Relaxed surfaces of TiNbC2 (I41/amd)

Miller indices refer to the conventional cell with roughly a = 4.4 Å, c = 8.8 Å. A slab's termination, or an adsorbate's site, needn't be the most stable one. Unless it was free, the lattice is the bulk crystal's, which may come from another functional.

A (100) slab (16 C, 8 Nb and 8 Ti atoms), relaxed in r2SCAN:
32
Lattice="4.4057 0 0 0 8.8319 0 0 0 21.3886" pbc="T T F"
C 2.203 0.027 7.38
C 0 2.181 7.38
C 2.203 4.387 7.361
C 0 6.653 7.361
Ti 0 0.014 7.506
Ti 2.203 2.194 7.506
Nb 0 4.401 7.499
Nb 2.203 6.639 7.499
C 0 4.443 9.537
C 2.203 6.597 9.537
Nb 2.203 0.016 9.642
Nb 0 2.192 9.642
C 2.203 2.235 9.581
Ti 2.203 4.396 9.617
Ti 0 6.644 9.617
C 0 8.804 9.581
Nb 0 4.432 11.746
Nb 2.203 6.608 11.746
Ti 2.203 2.228 11.772
C 2.203 4.388 11.808
C 0 6.651 11.808
Ti 0 8.812 11.772
C 2.203 0.027 11.852
C 0 2.181 11.852
Nb 0 2.223 13.89
Ti 2.203 4.43 13.883
Ti 0 6.609 13.883
Nb 2.203 8.817 13.89
C 2.203 2.237 14.028
C 0 4.443 14.008
C 2.203 6.597 14.008
C 0 8.803 14.028

A (100) slab with F added as an adsorbate (32 C, 1 F, 16 Nb and 16 Ti atoms), relaxed in r2SCAN with the first 32 atoms held:
65
Lattice="8.8114 0 0 0 8.8319 0 0 0 21.3886" pbc="T T F"
C 2.203 0.027 6.13
C 6.609 0.027 6.13
C 0 2.181 6.13
C 4.406 2.181 6.13
C 2.203 4.387 6.111
C 6.609 4.387 6.111
C 0 6.653 6.111
C 4.406 6.653 6.111
Nb 0 4.401 6.249
Nb 4.406 4.401 6.249
Nb 2.203 6.639 6.249
Nb 6.609 6.639 6.249
Ti 0 0.014 6.256
Ti 4.406 0.014 6.256
Ti 2.203 2.194 6.256
Ti 6.609 2.194 6.256
C 2.203 2.235 8.331
C 6.609 2.235 8.331
C 0 4.443 8.287
C 4.406 4.443 8.287
C 2.203 6.597 8.287
C 6.609 6.597 8.287
C 0 8.804 8.331
C 4.406 8.804 8.331
Nb 2.203 0.016 8.392
Nb 6.609 0.016 8.392
Nb 0 2.192 8.392
Nb 4.406 2.192 8.392
Ti 2.203 4.396 8.367
Ti 6.609 4.396 8.367
Ti 0 6.644 8.367
Ti 4.406 6.644 8.367
Ti 2.203 2.188 10.535
Ti 6.609 2.22 10.52
Nb 0.01 4.433 10.495
Nb 4.396 4.433 10.495
Nb 2.203 6.639 10.513
Nb 6.609 6.612 10.494
Ti 0.038 8.812 10.537
Ti 4.368 8.812 10.537
C 2.203 0.019 10.607
C 6.609 0.024 10.592
C 0.002 2.181 10.599
C 4.403 2.181 10.599
C 2.203 4.391 10.551
C 6.609 4.39 10.553
C 0.001 6.651 10.558
C 4.404 6.651 10.558
Nb 0 2.225 12.642
Nb 4.405 2.225 12.642
Ti 2.203 4.425 12.626
Ti 6.609 4.426 12.629
Ti 4.412 6.604 12.637
Ti 8.805 6.604 12.637
Nb 6.609 8.815 12.629
C 0 4.438 12.75
C 4.406 4.438 12.75
C 6.609 6.595 12.75
C 2.203 2.249 12.769
C 6.609 2.234 12.768
C 2.203 6.583 12.756
C 4.421 8.801 12.769
C 8.796 8.801 12.769
Nb 2.203 8.8 12.904
F 2.203 0.016 14.824

A (100) slab with F added as an adsorbate (32 C, 1 F, 16 Nb and 16 Ti atoms), relaxed in r2SCAN with the first 32 atoms held:
65
Lattice="8.8114 0 0 0 8.8319 0 0 0 21.3886" pbc="T T F"
C 2.203 0.027 6.13
C 6.609 0.027 6.13
C 0 2.181 6.13
C 4.406 2.181 6.13
C 2.203 4.387 6.111
C 6.609 4.387 6.111
C 0 6.653 6.111
C 4.406 6.653 6.111
Nb 0 4.401 6.249
Nb 4.406 4.401 6.249
Nb 2.203 6.639 6.249
Nb 6.609 6.639 6.249
Ti 0 0.014 6.256
Ti 4.406 0.014 6.256
Ti 2.203 2.194 6.256
Ti 6.609 2.194 6.256
C 2.203 2.235 8.331
C 6.609 2.235 8.331
C 0 4.443 8.287
C 4.406 4.443 8.287
C 2.203 6.597 8.287
C 6.609 6.597 8.287
C 0 8.804 8.331
C 4.406 8.804 8.331
Nb 2.203 0.016 8.392
Nb 6.609 0.016 8.392
Nb 0 2.192 8.392
Nb 4.406 2.192 8.392
Ti 2.203 4.396 8.367
Ti 6.609 4.396 8.367
Ti 0 6.644 8.367
Ti 4.406 6.644 8.367
Ti 6.609 2.241 10.521
Ti 2.203 2.263 10.533
Nb 0.032 4.434 10.512
Nb 4.374 4.434 10.512
Nb 2.203 6.574 10.515
Nb 6.609 6.597 10.496
Ti 0.009 8.81 10.522
Ti 4.396 8.81 10.522
C 2.203 0.022 10.595
C 6.609 0.025 10.597
C 0.001 2.185 10.599
C 4.404 2.185 10.599
C 2.203 4.39 10.556
C 6.609 4.39 10.553
C 0 6.649 10.56
C 4.406 6.649 10.56
Nb 4.407 2.222 12.643
Nb 8.81 2.222 12.643
Ti 6.609 4.431 12.632
Ti 4.413 6.615 12.639
Ti 8.805 6.615 12.639
Nb 2.203 8.821 12.636
Nb 6.609 8.819 12.635
C 2.203 2.216 12.779
C 6.609 2.235 12.768
C 4.428 4.442 12.758
C 8.789 4.442 12.758
C 2.203 6.626 12.758
C 6.609 6.602 12.751
C 4.408 8.807 12.768
C 8.809 8.807 12.768
Ti 2.203 4.441 12.975
F 2.203 4.426 14.779

A (001) slab (8 C, 4 Nb and 4 Ti atoms), relaxed in r2SCAN:
16
Lattice="4.4057 0 0 0 4.4057 0 0 0 21.4618" pbc="T T F"
C 2.203 0 7.417
C 0 2.203 7.381
Nb 0 0 7.534
Ti 2.203 2.203 7.534
C 0 0 9.613
C 2.203 2.203 9.577
Ti 2.203 0 9.671
Nb 0 2.203 9.659
Ti 0 0 11.79
C 2.203 0 11.849
Nb 2.203 2.203 11.802
C 0 2.203 11.884
Nb 2.203 0 13.927
Ti 0 2.203 13.927
C 0 0 14.045
C 2.203 2.203 14.081

A (001) slab with F added as an adsorbate (16 C, 1 F, 8 Nb and 8 Ti atoms), relaxed in r2SCAN with the first 16 atoms held:
33
Lattice="4.4057 4.4057 0 -4.4057 4.4057 0 0 0 21.4618" pbc="T T F"
C 0 2.203 6.131
C 0 6.609 6.131
C -2.203 4.406 6.167
C 2.203 4.406 6.167
Nb 0 0 6.284
Ti -2.203 2.203 6.284
Ti 2.203 2.203 6.284
Nb 0 4.406 6.284
C -2.203 2.203 8.327
C 2.203 2.203 8.327
C 0 0 8.363
Nb 0 2.203 8.409
Ti -2.203 4.406 8.421
C 0 4.406 8.363
Ti 2.203 4.406 8.421
Nb 0 6.609 8.409
Nb -2.203 2.239 10.565
C 0 2.203 10.635
Ti -4.384 4.406 10.56
C -2.203 4.406 10.603
Ti -0.021 4.406 10.56
C 2.203 4.406 10.593
Nb -2.203 6.573 10.565
C 0 6.609 10.635
Ti 0 2.203 12.684
Nb 2.203 4.406 12.658
Ti 0 6.608 12.684
C 2.203 2.217 12.814
C 0.014 4.406 12.777
C 4.392 4.406 12.777
C 2.203 6.595 12.815
Nb -2.203 4.406 12.966
F -2.202 4.406 14.869

A (001) slab with F added as an adsorbate (16 C, 1 F, 8 Nb and 8 Ti atoms), relaxed in r2SCAN with the first 16 atoms held:
33
Lattice="4.4057 4.4057 0 -4.4057 4.4057 0 0 0 21.4618" pbc="T T F"
C 0 2.203 6.131
C 0 6.609 6.131
C -2.203 4.406 6.167
C 2.203 4.406 6.167
Nb 0 0 6.284
Ti -2.203 2.203 6.284
Ti 2.203 2.203 6.284
Nb 0 4.406 6.284
C -2.203 2.203 8.327
C 2.203 2.203 8.327
C 0 0 8.363
Nb 0 2.203 8.409
Ti -2.203 4.406 8.421
C 0 4.406 8.363
Ti 2.203 4.406 8.421
Nb 0 6.609 8.409
Ti 0 0.014 10.558
Nb -2.176 2.203 10.566
C 0 2.203 10.629
Nb 2.176 2.203 10.566
C -2.203 4.406 10.6
Ti 0 4.392 10.558
C 2.203 4.406 10.6
C 0 6.609 10.62
Nb -2.203 4.406 12.688
Nb 2.203 4.406 12.688
Ti 0 6.609 12.672
C 0 4.427 12.787
C -2.182 6.609 12.819
C 2.182 6.609 12.819
C 0 8.79 12.787
Ti 0 2.203 13.009
F 0 2.203 14.807
